Relaxed structures: P-3m1 Pr2O3(0001) on P4mm BaTiO3(110)

7 cells of Pr2O3(0001) on 4 of BaTiO3(110), with [1-100] along [1-11]; the film is strained by +4.6% and −5.0% in the plane and +0.8% along its normal. The learned potential PET-MAD placed the film on the substrate, for up to three pairs of terminations. DFT then relaxed up to 6 Å on each side of the interface, with the rest of the substrate held and the rest of the film rigid, and the same atoms of each slab alone.

The interface (28 Ba, 147 O, 42 Pr and 28 Ti atoms), relaxed in r2SCAN+rVV10:
245
Lattice="4.0379 5.6231 0 -12.1137 5.6231 0 0 0 51.2" pbc="T T F"
O -2.065 1.396 6.882
O -10.14 7.019 6.882
O -6.102 7.019 6.882
O -2.065 7.019 6.882
Ba -8.078 5.618 7.904
Ba -4.04 5.618 7.904
Ba -0.002 5.618 7.904
Ba -8.078 11.241 7.904
Ti -1.979 2.592 8.146
O -4.111 2.929 8.065
O -0.073 2.929 8.065
Ti -10.055 8.215 8.146
Ti -6.017 8.215 8.146
Ti -1.979 8.215 8.146
O -8.149 8.552 8.065
O -4.111 8.552 8.065
O -6.12 4.353 9.389
O -2.082 4.353 9.389
O 1.956 4.353 9.389
O -6.12 9.976 9.389
O -2.053 1.456 9.553
O -10.129 7.079 9.553
O -6.091 7.079 9.553
O -2.053 7.079 9.553
Ba -4.022 2.79 10.902
Ba 0.016 2.79 10.902
Ti -10.01 5.542 10.859
Ti -5.972 5.542 10.859
Ti -1.935 5.542 10.859
Ti 2.103 5.542 10.859
O -8.167 5.612 10.857
O -4.129 5.612 10.857
O -0.091 5.612 10.857
O 3.947 5.612 10.857
Ba -8.06 8.413 10.902
Ba -4.022 8.413 10.902
O -2.063 1.406 12.285
O -6.101 4.217 12.285
O -2.063 4.217 12.285
O 1.974 4.217 12.285
O -10.139 7.029 12.285
O -6.101 7.029 12.285
O -2.063 7.029 12.285
O -6.101 9.841 12.285
Ti -5.989 2.812 13.691
O -4.123 2.812 13.691
Ti -1.951 2.812 13.691
O -0.085 2.812 13.691
Ba -12.101 5.623 13.691
Ba -8.063 5.623 13.691
Ba -4.025 5.623 13.691
Ba 0.013 5.623 13.691
Ti -10.026 8.435 13.691
O -8.161 8.435 13.691
Ti -5.989 8.435 13.691
O -4.123 8.435 13.691
O -2.063 1.406 15.096
O -6.101 4.217 15.096
O -2.063 4.217 15.096
O 1.974 4.217 15.096
O -10.139 7.029 15.096
O -6.101 7.029 15.096
O -2.063 7.029 15.096
O -6.101 9.841 15.096
Ba -4.025 2.812 16.502
Ba 0.013 2.812 16.502
Ti -10.026 5.623 16.502
O -8.161 5.623 16.502
Ti -5.989 5.623 16.502
O -4.123 5.623 16.502
Ti -1.951 5.623 16.502
O -0.085 5.623 16.502
Ti 2.087 5.623 16.502
O 3.953 5.623 16.502
Ba -8.063 8.435 16.502
Ba -4.025 8.435 16.502
O -2.063 1.406 17.908
O -6.101 4.217 17.908
O -2.063 4.217 17.908
O 1.974 4.217 17.908
O -10.139 7.029 17.908
O -6.101 7.029 17.908
O -2.063 7.029 17.908
O -6.101 9.841 17.908
Ti -5.989 2.812 19.314
O -4.123 2.812 19.314
Ti -1.951 2.812 19.314
O -0.085 2.812 19.314
Ba -12.101 5.623 19.314
Ba -8.063 5.623 19.314
Ba -4.025 5.623 19.314
Ba 0.013 5.623 19.314
Ti -10.026 8.435 19.314
O -8.161 8.435 19.314
Ti -5.989 8.435 19.314
O -4.123 8.435 19.314
O -6.103 4.191 20.693
O 1.976 4.236 20.747
O -6.102 7.028 20.699
O -2.057 7 20.719
O -10.16 7.065 20.693
O -6.116 9.846 20.707
O -2.075 1.411 20.761
O -2.062 4.191 20.751
Ba -4.055 2.825 22.134
Ba 0.02 2.819 22.141
O -8.171 5.642 22.11
Ti -5.992 5.637 22.133
O -4.121 5.611 22.123
Ti 2.095 5.564 22.101
Ti -1.963 5.673 22.118
Ba -8.04 8.442 22.129
Ba -4.067 8.45 22.092
O -0.097 5.619 22.16
O 3.935 5.642 22.154
Ti -10.031 5.65 22.154
O -6.123 4.228 23.469
O -6.114 7 23.502
O -2.069 7.014 23.476
O -10.149 7.064 23.477
O -6.106 9.909 23.53
O 1.959 4.284 23.564
O -2.043 1.375 23.655
O -2.107 4.253 23.698
Ti -1.995 2.726 24.845
O -4.12 8.409 24.81
Ba -4.15 5.571 24.928
Ba -8.1 5.674 24.86
Ti -2.168 8.427 24.925
O -8.106 8.543 24.881
O -4.104 2.794 25.017
O -0.139 2.927 25.027
Ba -0.04 5.622 24.963
Ba -11.966 5.675 25.009
Ti -6.004 8.444 25.028
Ti -9.953 8.534 25.019
O -10.02 7.052 26.174
O -2.177 7.098 26.224
O -6.154 4.143 26.269
O -6.223 7.098 26.353
O -5.926 9.759 26.379
O 2.032 4.124 26.49
O -2.039 1.991 26.645
O -3.115 4.614 27.384
Pr -4.339 2.608 27.48
O -0.116 5.89 27.812
Pr -1.109 3.806 28.197
Pr -7.163 4.9 28.214
Pr 2.181 5.771 28.248
Pr -3.375 6.696 28.217
Pr -6.573 8.525 28.197
Pr -10.074 7.862 28.252
O -0.008 1.516 28.889
O -8.444 9.62 29.01
O -6.054 3.101 29.064
O -5.543 6.284 29.111
O -8.414 6.69 29.477
O -4.791 9.171 29.504
O -2.619 2.456 29.705
O 0.872 4.058 29.766
O -2.185 5.893 29.963
Pr -0.068 6.003 31.133
Pr -0.599 2.07 31.197
Pr -3.455 4.316 31.225
Pr -9.711 5.185 31.17
Pr -2.945 8.279 31.239
Pr -9.295 9.245 31.245
Pr -6.426 6.811 31.262
O 2.248 5.772 31.797
O -10.464 7.302 31.806
O -7.012 8.979 31.801
O -4.795 2.488 31.901
O -1.274 4.128 31.946
O -7.558 4.884 31.863
O -4.251 6.488 31.902
O -0.646 1.968 33.664
O -3.53 4.378 33.664
O -9.876 5.181 33.664
O -0.069 5.984 33.664
O -6.415 6.788 33.664
O -2.954 8.394 33.664
O -9.299 9.198 33.664
Pr -4.764 2.508 34.313
Pr -1.303 4.115 34.313
Pr -7.648 4.918 34.313
Pr 2.158 5.721 34.313
Pr -4.187 6.525 34.313
Pr -10.532 7.328 34.313
Pr -7.071 8.934 34.313
O -2.719 2.228 35.826
O 0.743 3.835 35.826
O -5.603 4.638 35.826
O -2.142 6.245 35.826
O -8.487 7.048 35.826
O -5.026 8.655 35.826
O -7.91 11.065 35.826
Pr -0.67 1.964 37.338
Pr -3.554 4.374 37.338
Pr -9.9 5.178 37.338
Pr -0.093 5.981 37.338
Pr -6.438 6.784 37.338
Pr -2.977 8.391 37.338
Pr -9.323 9.194 37.338
O -4.791 2.502 37.988
O -1.33 4.109 37.988
O -7.675 4.912 37.988
O 2.131 5.715 37.988
O -4.214 6.518 37.988
O -10.559 7.322 37.988
O -7.098 8.928 37.988
O -0.705 1.966 39.78
O -3.589 4.376 39.78
O -9.935 5.179 39.78
O -0.128 5.983 39.78
O -6.473 6.786 39.78
O -3.012 8.392 39.78
O -9.358 9.196 39.78
Pr -4.827 2.503 40.465
Pr -1.366 4.11 40.465
Pr -7.711 4.913 40.465
Pr 2.095 5.716 40.465
Pr -4.25 6.52 40.465
Pr -10.595 7.323 40.465
Pr -7.134 8.93 40.465
O -2.837 2.227 41.999
O 0.624 3.833 41.999
O -5.721 4.637 41.999
O -2.26 6.243 41.999
O -8.605 7.047 41.999
O -5.144 8.653 41.999
O -8.028 11.063 41.999
Pr -0.936 1.938 43.593
Pr 2.525 3.545 43.593
Pr -3.821 4.348 43.593
Pr -10.166 5.152 43.593
Pr -0.359 5.955 43.593
Pr -6.705 6.758 43.593
Pr -3.244 8.365 43.593
O -5.063 2.476 44.234
O -1.602 4.083 44.234
O -7.947 4.886 44.234
O 1.86 5.69 44.234
O -4.486 6.493 44.234
O -10.831 7.296 44.234
O -7.37 8.903 44.234

The strained slab of P-3m1 Pr2O3(0001) alone (63 O and 42 Pr atoms), relaxed in r2SCAN+rVV10:
105
Lattice="4.0379 5.6231 0 -12.1137 5.6231 0 0 0 30.24" pbc="T T F"
O -0.398 2.029 6.838
O -3.282 4.438 6.838
O -9.627 5.242 6.838
O 0.179 6.045 6.838
O -6.166 6.848 6.838
O -2.705 8.455 6.838
O -9.05 9.258 6.838
Pr -4.521 2.571 7.473
Pr -1.06 4.178 7.473
Pr -7.405 4.981 7.473
Pr 2.402 5.784 7.473
Pr -3.944 6.588 7.473
Pr -10.289 7.391 7.473
Pr -6.828 8.997 7.473
O -2.603 2.267 9.03
O 0.858 3.873 9.03
O -5.487 4.677 9.03
O -2.026 6.283 9.03
O -8.371 7.087 9.03
O -4.91 8.693 9.03
O -7.794 11.103 9.03
Pr -0.603 1.991 10.539
Pr -3.487 4.401 10.539
Pr -9.832 5.204 10.539
Pr -0.026 6.007 10.539
Pr -6.371 6.811 10.539
Pr -2.91 8.417 10.539
Pr -9.256 9.221 10.539
O -4.728 2.529 11.195
O -1.267 4.136 11.195
O -7.612 4.939 11.195
O 2.194 5.742 11.195
O -4.151 6.545 11.195
O -10.497 7.349 11.195
O -7.036 8.955 11.195
O -0.66 1.993 12.961
O -3.544 4.403 12.961
O -9.89 5.206 12.961
O -0.083 6.009 12.961
O -6.429 6.813 12.961
O -2.968 8.419 12.961
O -9.313 9.223 12.961
Pr -4.778 2.533 13.61
Pr -1.317 4.14 13.61
Pr -7.662 4.943 13.61
Pr 2.144 5.746 13.61
Pr -4.201 6.55 13.61
Pr -10.546 7.353 13.61
Pr -7.085 8.96 13.61
O -2.733 2.254 15.123
O 0.729 3.86 15.123
O -5.617 4.664 15.123
O -2.156 6.27 15.123
O -8.501 7.074 15.123
O -5.04 8.68 15.123
O -7.924 11.09 15.123
Pr -0.684 1.989 16.634
Pr -3.568 4.399 16.634
Pr -9.914 5.203 16.634
Pr -0.107 6.006 16.634
Pr -6.453 6.809 16.634
Pr -2.991 8.416 16.634
Pr -9.337 9.219 16.634
O -4.805 2.527 17.284
O -1.344 4.134 17.284
O -7.689 4.937 17.284
O 2.117 5.74 17.284
O -4.228 6.543 17.284
O -10.573 7.347 17.284
O -7.112 8.953 17.284
O -0.719 1.991 19.076
O -3.603 4.401 19.076
O -9.949 5.204 19.076
O -0.142 6.008 19.076
O -6.488 6.811 19.076
O -3.026 8.418 19.076
O -9.372 9.221 19.076
Pr -4.841 2.528 19.761
Pr -1.38 4.135 19.761
Pr -7.725 4.938 19.761
Pr 2.081 5.742 19.761
Pr -4.264 6.545 19.761
Pr -10.609 7.348 19.761
Pr -7.148 8.955 19.761
O -2.851 2.252 21.295
O 0.61 3.859 21.295
O -5.735 4.662 21.295
O -2.274 6.269 21.295
O -8.619 7.072 21.295
O -5.158 8.678 21.295
O -8.042 11.088 21.295
Pr -0.95 1.963 22.889
Pr 2.511 3.57 22.889
Pr -3.835 4.373 22.889
Pr -10.18 5.177 22.889
Pr -0.373 5.98 22.889
Pr -6.719 6.783 22.889
Pr -3.258 8.39 22.889
O -5.077 2.502 23.53
O -1.616 4.108 23.53
O -7.961 4.911 23.53
O 1.845 5.715 23.53
O -4.5 6.518 23.53
O -10.845 7.321 23.53
O -7.384 8.928 23.53
